Relaxed structures from a DFT study of these cases:
- tetrakis(dimethylamido)hafnium adsorbed on a full inhibitor layer of pivalic acid (bound by tBuCOOH → C5H9O2* + ½ H2; 3.4 per nm²) on bare Cu(111)
- the reaction Hf(NMe2)4 → C8H23HfN4* + H* (by C-H scission; Hf(NMe2)4 = tetrakis(dimethylamido)hafnium) at a full inhibitor layer of pivalic acid (bound by tBuCOOH → C5H9O2* + ½ H2; 3.4 per nm²) on bare Cu(111)
- the reaction [C5H9O2]* + Hf(NMe2)4 → NMe2* + [C5H9O2]Hf(NMe2)3* (Hf(NMe2)4 = tetrakis(dimethylamido)hafnium) at a full inhibitor layer of pivalic acid (bound by tBuCOOH → C5H9O2* + ½ H2; 3.4 per nm²) on bare Cu(111)
- the reaction Hf(NMe2)4 → Hf(NMe2)3* + NMe2* (Hf(NMe2)4 = tetrakis(dimethylamido)hafnium) at a full inhibitor layer of pivalic acid (bound by tBuCOOH → C5H9O2* + ½ H2; 3.4 per nm²) on bare Cu(111)
- tetrakis(dimethylamido)hafnium adsorbed on a full inhibitor layer of pivalic acid (bound by tBuCOOH → C5H9O2* + ½ H2; 3.4 per nm²), less one molecule per cell, on bare Cu(111)
- the reaction Hf(NMe2)4 → C8H23HfN4* + H* (by C-H scission; Hf(NMe2)4 = tetrakis(dimethylamido)hafnium) at a full inhibitor layer of pivalic acid (bound by tBuCOOH → C5H9O2* + ½ H2; 3.4 per nm²), less one molecule per cell, on bare Cu(111)
- the reaction [C5H9O2]* + Hf(NMe2)4 → NMe2* + [C5H9O2]Hf(NMe2)3* (Hf(NMe2)4 = tetrakis(dimethylamido)hafnium) at a full inhibitor layer of pivalic acid (bound by tBuCOOH → C5H9O2* + ½ H2; 3.4 per nm²), less one molecule per cell, on bare Cu(111)

They can include metastable forms and reference structures, such as a clean host or a free molecule. Learned potentials proposed many of the starting structures, and made any amorphous part.

A slab (C28Cu108H60HfN4O8), relaxed in r2SCAN+rVV10 with the first 54 atoms held:
209
Lattice="13.0813 0 0 -6.5407 11.3288 0 0 0 27.5" pbc="T T F"
Cu 2.907 0 6
Cu 7.267 0 6
Cu 11.628 0 6
Cu 0.727 1.259 6
Cu 5.087 1.259 6
Cu 9.448 1.259 6
Cu -1.454 2.518 6
Cu 2.907 2.518 6
Cu 7.267 2.518 6
Cu 0.727 3.776 6
Cu 5.087 3.776 6
Cu 9.448 3.776 6
Cu -1.454 5.035 6
Cu 2.907 5.035 6
Cu 7.267 5.035 6
Cu -3.634 6.294 6
Cu 0.727 6.294 6
Cu 5.087 6.294 6
Cu -1.454 7.553 6
Cu 2.907 7.553 6
Cu 7.267 7.553 6
Cu -3.634 8.811 6
Cu 0.727 8.811 6
Cu 5.087 8.811 6
Cu -5.814 10.07 6
Cu -1.453 10.07 6
Cu 2.907 10.07 6
Cu 1.454 0 8.055
Cu 5.814 0 8.055
Cu 10.174 0 8.055
Cu -0.727 1.259 8.055
Cu 3.634 1.259 8.055
Cu 7.994 1.259 8.055
Cu 1.454 2.518 8.055
Cu 5.814 2.518 8.055
Cu 10.174 2.518 8.055
Cu -0.727 3.776 8.055
Cu 3.634 3.776 8.055
Cu 7.994 3.776 8.055
Cu -2.907 5.035 8.055
Cu 1.454 5.035 8.055
Cu 5.814 5.035 8.055
Cu -0.727 6.294 8.055
Cu 3.634 6.294 8.055
Cu 7.994 6.294 8.055
Cu -2.907 7.553 8.055
Cu 1.454 7.553 8.055
Cu 5.814 7.553 8.055
Cu -5.087 8.811 8.055
Cu -0.727 8.811 8.055
Cu 3.634 8.811 8.055
Cu -2.907 10.07 8.055
Cu 1.454 10.07 8.055
Cu 5.814 10.07 8.055
Cu 2.169 1.248 10.057
Cu 6.536 1.249 10.128
Cu 10.919 1.277 10.098
Cu -0.022 2.525 10.138
Cu 4.355 2.509 10.057
Cu 8.703 2.523 10.11
Cu 2.147 3.741 10.11
Cu 6.552 3.757 10.128
Cu -0.019 5.006 10.123
Cu 4.352 5.029 10.053
Cu 8.7 5.008 10.133
Cu 6.547 6.248 10.099
Cu -2.173 6.284 10.129
Cu 2.175 6.302 10.085
Cu -4.363 7.556 10.088
Cu -0.034 7.553 10.106
Cu -2.201 8.78 10.12
Cu 6.502 8.791 10.1
Cu 4.339 10.044 10.142
Cu -4.341 10.051 10.113
Cu -0.003 10.062 10.052
Cu -2.186 11.317 10.054
Cu 2.182 11.305 10.093
Cu 6.535 11.311 10.052
Cu 10.901 3.758 10.164
Cu 4.337 7.563 10.157
Cu 2.195 8.797 10.156
Cu 9.48 1.265 12.031
Cu 2.912 5.004 12.035
Cu -1.467 10.094 12.031
Cu 2.894 -0.001 12.136
Cu 0.736 1.21 12.053
Cu 5.041 1.246 12.125
Cu 2.905 2.486 12.136
Cu 5.035 3.767 12.05
Cu 0.718 6.303 12.053
Cu 5.066 6.273 12.057
Cu 9.399 6.306 12.069
Cu 7.248 7.514 12.066
Cu 0.718 8.818 12.074
Cu 7.264 10.071 12.05
Cu 0.709 11.275 12.127
Cu 5.108 11.312 12.06
Cu 7.24 2.463 12.182
Cu 0.757 3.78 12.219
Cu 9.439 3.762 12.155
Cu -1.453 5.066 12.172
Cu -3.689 8.801 12.217
Cu -1.402 2.469 12.31
Cu 7.202 5.008 12.295
Cu 2.868 7.489 12.326
Cu -1.464 7.6 12.255
Cu 5.127 8.791 12.331
Cu 2.937 10.084 12.262
H 3.615 1.235 13.086
C 1.068 10.648 14.028
H 9.313 1.363 14.12
O 9.524 3.921 14.094
O -1.749 5.247 14.106
O 7.021 2.395 14.166
O 0.833 3.646 14.214
O -1.428 8.237 14.219
O -3.562 8.895 14.222
O 6.63 4.592 14.278
H 0.527 9.743 14.309
N 2.462 10.585 14.335
O -0.955 2.309 14.356
N 2.627 7.018 14.429
H 7.384 7.701 14.386
H 7.14 0.205 14.466
H 2.784 4.923 14.479
H 4.342 5.765 14.459
H 0.707 6.093 14.514
N 5.611 8.845 14.543
H -5.749 10.058 14.486
H 5.812 10.96 14.559
C 10.363 4.669 14.666
H 0.685 7.842 14.701
C 9.541 0.528 14.807
C 0.075 2.853 14.843
C 6.665 3.434 14.786
C 3.322 5.809 14.847
H 5.946 6.754 14.76
C -2.432 8.764 14.774
Hf 3.544 8.859 14.756
H 10.624 0.492 14.911
C 1.254 6.947 14.941
C 6.434 7.709 14.942
C 6.32 10.061 14.918
H -1.269 11.097 15.098
H 1.196 0.551 15.199
H 2.421 1.802 15.224
H 4.572 1.98 15.164
H -3.022 11.235 15.166
H 4.11 3.667 15.259
H 8.125 5.663 15.647
H -3.736 6.933 15.669
C -2.144 10.927 15.726
H 9.091 0.799 15.767
C 1.634 1.336 15.81
C 4.591 2.859 15.803
H 3.353 5.738 15.946
H 1.263 6.822 16.034
H 6.701 7.777 16.007
H 6.426 10.126 16.012
C 10.114 4.956 16.139
C -2.256 9.457 16.135
C 0.594 2.383 16.222
C 6.034 3.214 16.178
C 9.015 6.021 16.162
H 6.699 1.145 16.319
H 8.682 3.383 16.323
H -1.334 6.348 16.265
H -0.103 9.173 16.27
H 2.031 4 16.373
H 5.702 5.335 16.507
H -4.399 9.491 16.497
H 4.488 0.216 16.619
H 11.978 1.052 16.552
H 2.073 0.881 16.701
H 4.017 2.654 16.707
H 10.311 2.868 16.692
C 9.604 3.688 16.805
H -0.925 4.717 16.753
C -1.704 5.473 16.795
N 3.326 9.027 16.783
C -0.992 9.066 16.89
C 6.61 2.025 16.952
C 1.33 3.468 17.008
H 4.734 7.469 17.026
C -3.475 9.301 17.043
H 1.828 10.489 16.963
C -0.457 1.728 17.111
C 6.033 4.458 17.06
H 8.753 6.26 17.196
H -1.031 8.045 17.263
H 7.582 2.238 17.39
H 0.657 4.193 17.463
H 7.022 4.665 17.468
H -3.525 8.305 17.48
H -1.079 2.472 17.608
C 4.11 8.141 17.623
C 2.483 9.882 17.589
H -0.877 9.732 17.75
H 5.93 1.782 17.774
H 1.889 2.995 17.821
H -1.889 5.727 17.843
H 0.046 1.151 17.892
H 9.419 3.857 17.87
H 5.35 4.301 17.9
H -3.402 10.021 17.863
H 3.077 10.559 18.222
H 3.468 7.51 18.256
H 4.784 8.7 18.291
H 1.841 9.29 18.259

A slab (C28Cu108H60HfN4O8), relaxed in r2SCAN+rVV10 with the first 54 atoms held:
209
Lattice="13.0813 0 0 -6.5407 11.3288 0 0 0 27.5" pbc="T T F"
Cu 2.907 0 6
Cu 7.267 0 6
Cu 11.628 0 6
Cu 0.727 1.259 6
Cu 5.087 1.259 6
Cu 9.448 1.259 6
Cu -1.454 2.518 6
Cu 2.907 2.518 6
Cu 7.267 2.518 6
Cu 0.727 3.776 6
Cu 5.087 3.776 6
Cu 9.448 3.776 6
Cu -1.454 5.035 6
Cu 2.907 5.035 6
Cu 7.267 5.035 6
Cu -3.634 6.294 6
Cu 0.727 6.294 6
Cu 5.087 6.294 6
Cu -1.454 7.553 6
Cu 2.907 7.553 6
Cu 7.267 7.553 6
Cu -3.634 8.811 6
Cu 0.727 8.811 6
Cu 5.087 8.811 6
Cu -5.814 10.07 6
Cu -1.453 10.07 6
Cu 2.907 10.07 6
Cu 1.454 0 8.055
Cu 5.814 0 8.055
Cu 10.174 0 8.055
Cu -0.727 1.259 8.055
Cu 3.634 1.259 8.055
Cu 7.994 1.259 8.055
Cu 1.454 2.518 8.055
Cu 5.814 2.518 8.055
Cu 10.174 2.518 8.055
Cu -0.727 3.776 8.055
Cu 3.634 3.776 8.055
Cu 7.994 3.776 8.055
Cu -2.907 5.035 8.055
Cu 1.454 5.035 8.055
Cu 5.814 5.035 8.055
Cu -0.727 6.294 8.055
Cu 3.634 6.294 8.055
Cu 7.994 6.294 8.055
Cu -2.907 7.553 8.055
Cu 1.454 7.553 8.055
Cu 5.814 7.553 8.055
Cu -5.087 8.811 8.055
Cu -0.727 8.811 8.055
Cu 3.634 8.811 8.055
Cu -2.907 10.07 8.055
Cu 1.454 10.07 8.055
Cu 5.814 10.07 8.055
Cu 2.169 1.248 10.057
Cu 6.536 1.248 10.129
Cu 10.919 1.276 10.098
Cu -0.022 2.525 10.138
Cu 4.356 2.508 10.057
Cu 8.703 2.522 10.11
Cu 2.147 3.741 10.11
Cu 6.552 3.756 10.129
Cu -0.019 5.006 10.122
Cu 4.352 5.028 10.053
Cu 8.7 5.007 10.134
Cu 6.547 6.247 10.1
Cu -2.173 6.284 10.128
Cu 2.176 6.301 10.086
Cu -0.033 7.554 10.108
Cu 8.718 7.555 10.088
Cu -2.201 8.78 10.12
Cu 6.503 8.79 10.1
Cu 4.339 10.043 10.142
Cu -4.341 10.051 10.113
Cu -0.003 10.062 10.053
Cu -2.186 11.316 10.055
Cu 2.183 11.303 10.094
Cu 6.535 11.311 10.052
Cu 10.9 3.757 10.164
Cu 4.337 7.562 10.158
Cu 2.195 8.795 10.158
Cu 9.48 1.264 12.03
Cu 2.913 5.003 12.037
Cu -1.468 10.094 12.032
Cu 7.264 10.071 12.05
Cu 2.894 -0.001 12.135
Cu 0.736 1.209 12.054
Cu 5.041 1.245 12.126
Cu 2.905 2.486 12.136
Cu 5.035 3.767 12.052
Cu 0.718 6.302 12.052
Cu 5.066 6.271 12.058
Cu 9.4 6.305 12.069
Cu 7.248 7.513 12.066
Cu 0.717 8.819 12.077
Cu 0.71 11.274 12.127
Cu 5.108 11.311 12.059
Cu 7.241 2.463 12.182
Cu 0.757 3.779 12.219
Cu 9.439 3.76 12.157
Cu -1.453 5.065 12.168
Cu -3.69 8.8 12.216
Cu -1.402 2.468 12.309
Cu 7.203 5.006 12.296
Cu 2.87 7.486 12.327
Cu -1.465 7.6 12.254
Cu 5.128 8.789 12.332
Cu 2.938 10.083 12.265
H 3.614 1.236 13.086
C 1.08 10.637 14.028
H 9.303 1.358 14.136
O 9.527 3.922 14.095
O -1.745 5.246 14.1
O 7.027 2.391 14.166
O 0.833 3.642 14.216
O -1.429 8.239 14.217
O -3.565 8.892 14.221
O 6.636 4.588 14.28
H 0.538 9.735 14.316
N 2.473 10.577 14.338
O -0.953 2.301 14.354
N 2.626 7.015 14.431
H 7.397 7.703 14.382
H 7.151 0.199 14.454
H 2.794 4.92 14.485
H 4.348 5.769 14.47
H 0.712 6.081 14.509
N 5.616 8.837 14.538
H -5.748 10.055 14.476
H 5.812 10.953 14.555
C 10.369 4.669 14.664
H 5.962 6.746 14.75
H 0.68 7.83 14.694
C 9.549 0.521 14.814
C 0.078 2.843 14.842
C 6.671 3.431 14.788
C -2.434 8.764 14.773
Hf 3.55 8.851 14.762
H 10.633 0.494 14.902
C 3.326 5.809 14.854
C 1.252 6.938 14.937
C 6.444 7.703 14.936
C 6.322 10.055 14.912
H -1.237 11.088 15.113
H -2.991 11.24 15.137
H 1.214 0.546 15.177
H 2.431 1.805 15.213
H 4.578 1.986 15.164
H 4.117 3.673 15.28
H 8.136 5.655 15.667
H -3.729 6.928 15.678
C -2.129 10.927 15.72
H 9.111 0.78 15.783
C 1.647 1.328 15.796
C 4.601 2.859 15.812
H 3.353 5.741 15.953
H 1.257 6.813 16.03
H 6.709 7.769 16.001
H 6.433 10.12 16.005
C 10.131 4.952 16.139
C -2.259 9.46 16.133
C 0.6 2.366 16.218
C 6.045 3.21 16.182
C 9.03 6.015 16.174
H 6.707 1.139 16.315
H 8.707 3.373 16.33
H -1.331 6.362 16.262
H -0.113 9.138 16.279
H 2.013 4.005 16.379
H 11.987 1.028 16.539
H 5.716 5.33 16.517
H -4.403 9.531 16.483
H 4.486 0.22 16.612
H 2.089 0.868 16.682
H 4.031 2.645 16.717
H 10.341 2.866 16.689
H -0.893 4.728 16.712
C 9.631 3.682 16.807
C -1.681 5.473 16.783
N 3.342 9.016 16.791
C -1.004 9.06 16.898
C 6.624 2.018 16.951
C 1.33 3.448 17.014
H 4.77 7.477 17.037
C -3.487 9.319 17.033
H 1.827 10.461 16.966
C -0.446 1.698 17.103
C 6.05 4.452 17.067
H 8.777 6.252 17.211
H -1.063 8.047 17.291
H 7.6 2.229 17.382
H 0.65 4.151 17.492
H 7.04 4.657 17.471
H -3.558 8.32 17.46
H -1.067 2.435 17.612
C 4.14 8.144 17.633
C 2.483 9.858 17.594
H -0.88 9.741 17.746
H 5.949 1.775 17.776
H 1.909 2.97 17.809
H -1.851 5.706 17.838
H 0.061 1.113 17.875
H 9.451 3.849 17.873
H 5.37 4.294 17.909
H -3.405 10.03 17.859
H 3.065 10.539 18.236
H 3.508 7.508 18.271
H 4.807 8.714 18.297
H 1.843 9.257 18.257
